Relaxed structures: Fm-3m K2Se(110) on Fd-3m Ge(110)

1 cell of K2Se(110) on 2 of Ge(110), with [1-10] along [001]; the film is strained by +4.8% and +4.8% in the plane and −3.4% along its normal. The learned potential PET-MAD placed the film on the substrate, for up to three pairs of terminations. DFT then relaxed up to 6 Å on each side of the interface, with the rest of the substrate held and the rest of the film rigid, and the same atoms of each slab alone.

The interface (44 Ge, 4 H, 14 K and 7 Se atoms), relaxed in r2SCAN+rVV10:
69
Lattice="0 5.658 0 -8.0016 0 0 0 0 53.76" pbc="T T F"
H -7.991 1.942 7.417
H -3.99 1.942 7.417
H -6 5.136 7.414
H -1.999 5.136 7.414
Ge -7.998 2.852 8.659
Ge -3.997 2.852 8.659
Ge -5.997 4.229 8.659
Ge -1.997 4.229 8.659
Ge -5.998 0.001 10.631
Ge -1.997 0.001 10.631
Ge -7.998 1.418 10.63
Ge -3.997 1.418 10.63
Ge -8 2.829 12.633
Ge -3.999 2.829 12.633
Ge -5.999 4.246 12.633
Ge -1.998 4.246 12.633
Ge -6.001 0 14.634
Ge -2 0 14.634
Ge -4.001 1.415 14.634
Ge 0 1.415 14.634
Ge -4.001 2.829 16.634
Ge 0 2.829 16.634
Ge -6.001 4.244 16.634
Ge -2 4.244 16.634
Ge -6.001 0 18.634
Ge -2 0 18.634
Ge -4.001 1.415 18.634
Ge 0 1.415 18.634
Ge -4.001 2.829 20.635
Ge 0 2.829 20.635
Ge -6.001 4.244 20.635
Ge -2 4.244 20.635
Ge -6.001 0 22.635
Ge -2 0 22.635
Ge -4.001 1.415 22.635
Ge 0 1.415 22.635
Ge -3.997 2.866 24.604
Ge -6.019 4.248 24.638
Ge -1.981 4.256 24.648
Ge -0.001 2.804 24.673
Ge -3.997 1.372 26.577
Ge -5.991 5.635 26.65
Ge -7.986 1.415 26.73
Ge -1.98 5.644 26.668
Ge -4.085 3.255 28.08
Ge -0.019 2.989 28.637
Ge -2.09 4.398 28.822
Ge -6.05 4.439 28.854
K -4.272 0.906 30.467
Se -7.621 2.205 30.954
K -0.661 5.113 31.546
K -5.494 2.879 33.327
Se -3.451 5.554 33.506
K -1.718 2.632 33.572
Se -7.464 2.778 36.039
K -5.501 5.607 36.036
K -1.428 5.608 36.037
K -5.429 2.779 38.644
K -1.5 2.779 38.644
Se -3.463 5.607 38.646
Se -7.464 2.778 41.253
K -5.501 5.607 41.251
K -1.428 5.608 41.251
K -5.395 2.782 43.797
K -1.536 2.781 43.79
Se -3.469 5.612 43.931
Se -7.471 2.784 46.241
K -5.706 5.613 46.373
K -1.241 5.617 46.377

The strained slab of Fm-3m K2Se(110) alone (14 K and 7 Se atoms), relaxed in r2SCAN+rVV10:
21
Lattice="0 5.658 0 -8.0016 0 0 0 0 28.8" pbc="T T F"
K -5.693 5.599 6.672
K -1.228 5.604 6.668
Se -7.459 2.772 6.805
Se -3.456 5.598 9.115
K -5.382 2.768 9.247
K -1.523 2.768 9.254
Se -7.451 2.764 11.794
K -5.488 5.594 11.792
K -1.415 5.595 11.792
K -5.416 2.765 14.399
K -1.487 2.765 14.399
Se -3.45 5.593 14.401
Se -7.451 2.764 17.008
K -5.488 5.594 17.006
K -1.415 5.595 17.006
K -1.523 2.767 19.545
K -5.382 2.769 19.552
Se -3.456 5.598 19.686
Se -7.459 2.771 21.996
K -5.693 5.599 22.128
K -1.228 5.604 22.133
